Relaxed structures: Ba0.5Ca0.5Hf0.25Sn0.75O3/KTa0.5Nb0.5O3 on Ba0.5Pb0.5TiO3(001)

Each layer is strained to the substrate's lattice, and an alloy is one ordered cell. In a superlattice, the layers' middles were held while the interfaces relaxed.

Bulk Ba0.5Ca0.5Hf0.25Sn0.75O3, strained in its (001) plane, started from a⁻a⁻c⁺ tilts (Ba0.5Ca0.5Hf0.25Sn0.75O3), relaxed in r2SCAN:
{"group": "P-1", "cell": {"a": 5.606, "b": 5.606, "c": 8.324, "alpha": 90.04, "beta": 90.1, "gamma": 90.0}, "sites": [["Ba", "2i", 0.0145, 0.5106, 0.2511], ["Ca", "2i", 0.4827, 0.9889, 0.7476], ["Hf", "1a", 0, 0, 0], ["O", "2i", 0.0549, 0.9711, 0.7494], ["O", "2i", 0.2112, 0.2913, 0.9971], ["O", "2i", 0.212, 0.288, 0.5043], ["O", "2i", 0.2992, 0.7993, 0.4553], ["O", "2i", 0.301, 0.7978, 0.0439], ["O", "2i", 0.4748, 0.5662, 0.7487], ["Sn", "1b", 0, 0, 0.5], ["Sn", "1e", 0.5, 0.5, 0], ["Sn", "1h", 0.5, 0.5, 0.5]]}

Bulk Ba0.5Ca0.5Hf0.25Sn0.75O3, strained in its (001) plane, started from a⁻a⁻c⁻ tilts (Ba0.5Ca0.5Hf0.25Sn0.75O3), relaxed in r2SCAN:
{"group": "P-1", "cell": {"a": 5.606, "b": 5.606, "c": 8.321, "alpha": 90.1, "beta": 90.14, "gamma": 90.0}, "sites": [["Ba", "2i", 0.0006, 0.5003, 0.75], ["Ca", "2i", 0.489, 0.9886, 0.2591], ["Hf", "1a", 0, 0, 0], ["O", "2i", 0.0424, 0.9777, 0.2506], ["O", "2i", 0.2062, 0.2962, 0.0024], ["O", "2i", 0.216, 0.7159, 0.5253], ["O", "2i", 0.3024, 0.1978, 0.4949], ["O", "2i", 0.3049, 0.8015, 0.9616], ["O", "2i", 0.4821, 0.5567, 0.2509], ["Sn", "1b", 0, 0, 0.5], ["Sn", "1e", 0.5, 0.5, 0], ["Sn", "1h", 0.5, 0.5, 0.5]]}

Bulk KTa0.5Nb0.5O3, strained in its (001) plane, started from a⁻a⁻c⁻ tilts (KTa0.5Nb0.5O3), relaxed in r2SCAN:
{"group": "I4/mmm", "cell": {"a": 5.606, "c": 8.009}, "sites": [["K", "4d", 0, 0.5, 0.25], ["Nb", "2b", 0, 0, 0.5], ["O", "4e", 0, 0, 0.2496], ["O", "8h", 0.2499, 0.2499, 0], ["Ta", "2a", 0, 0, 0]]}

A superlattice of the two layers (5 Ba, 6 Ca, 3 Hf, 13 K, 7 Nb, 72 O, 8 Sn and 6 Ta atoms), relaxed in r2SCAN:
120
Lattice="5.606 0 0 0 5.606 0 -0.0149 0.0394 48.9167" pbc="T T T"
O 1.281 1.588 0.015
O 1.598 4.328 0.049
Hf 0.005 5.584 0.036
O 4.04 1.294 0.075
O 4.373 3.969 0.372
O 0.124 0.267 2.118
Ca 0.098 2.687 2.11
O 2.525 2.702 2.094
Ba 2.849 5.554 2.096
O 4.51 3.908 3.823
O 3.986 1.18 4.15
Sn 2.82 2.813 4.17
O 1.631 4.428 4.194
Sn 5.604 5.6 4.178
O 1.126 1.688 4.499
Ba 2.738 0.092 6.24
Ca 5.541 2.905 6.212
O 3.169 2.954 6.238
O 5.449 5.307 6.243
O 1.128 1.701 7.958
Hf 5.6 0.014 8.323
O 3.967 1.199 8.347
Sn 2.797 2.817 8.323
O 1.627 4.436 8.3
O 4.467 3.933 8.689
O 0.155 0.326 10.409
Ca 0.055 2.724 10.425
O 2.425 2.68 10.416
Ba 2.856 5.542 10.414
O 4.473 3.949 12.113
O 3.983 1.21 12.449
Sn 5.598 0.021 12.485
Sn 2.795 2.824 12.485
O 1.606 4.439 12.521
O 1.117 1.7 12.857
Ca 5.534 2.925 14.546
Ba 2.734 0.107 14.557
O 3.165 2.969 14.555
O 5.434 5.323 14.561
O 1.117 1.721 16.29
O 1.629 4.464 16.639
Hf 5.592 0.032 16.657
O 3.949 1.206 16.683
Sn 2.791 2.836 16.655
O 4.463 3.946 17.034
O 0.131 0.335 18.749
Ca 0.043 2.748 18.803
O 2.426 2.706 18.752
Ba 2.848 5.562 18.78
O 4.465 3.964 20.561
Sn 5.592 0.067 20.83
O 3.979 1.258 20.822
Sn 2.753 2.837 20.823
O 1.571 4.454 20.879
O 1.059 1.763 21.137
Ca 5.467 2.991 22.723
K 2.744 0.097 22.866
O 3.023 2.943 22.915
O 5.466 5.418 22.917
O 1.358 1.455 24.727
O 1.369 4.206 24.828
Ta 5.561 0.084 24.86
O 4.206 1.436 24.852
Nb 2.776 2.902 24.854
O 4.21 4.215 24.98
K 2.787 0.048 26.882
O 0.033 0.061 26.868
O 2.757 2.804 26.879
K 5.59 2.848 26.889
Nb -0.008 0.037 28.884
O 1.388 1.44 28.906
O 4.193 1.439 28.879
Ta 2.79 2.837 28.88
O 1.39 4.243 28.885
O 4.19 4.245 28.859
K 2.791 0.037 30.892
O 5.587 0.033 30.893
O 2.796 2.845 30.887
K 5.592 2.841 30.892
Ta 5.591 0.039 32.9
O 1.386 1.441 32.9
O 4.19 1.441 32.9
Nb 2.788 2.842 32.9
O 1.386 4.244 32.9
O 4.19 4.244 32.9
K 2.788 0.039 34.902
O 5.591 0.039 34.899
O 2.788 2.842 34.905
K 5.591 2.842 34.902
Nb 5.591 0.039 36.904
O 1.387 1.441 36.904
O 4.189 1.441 36.904
Ta 2.788 2.842 36.904
O 1.387 4.244 36.904
O 4.189 4.244 36.904
K 2.788 0.039 38.906
O 5.591 0.039 38.909
O 2.788 2.842 38.903
K 5.591 2.842 38.906
Ta 5.589 0.04 40.922
O 1.388 1.445 40.899
O 4.186 1.445 40.905
Nb 2.785 2.842 40.888
O 1.388 4.243 40.904
O 4.186 4.243 40.91
O -0.007 0.05 42.892
K 2.784 0.043 42.904
O 2.776 2.836 42.918
K 5.589 2.844 42.905
Nb 5.58 0.041 44.938
O 1.392 1.447 44.944
O 4.188 1.453 44.904
Ta 2.785 2.851 44.878
O 1.386 4.242 44.91
O 4.18 4.248 44.877
K 2.77 0.058 46.882
K 5.59 2.84 46.907
O 2.844 2.891 46.941
O 5.54 5.605 46.874
Nb 2.781 2.821 48.9
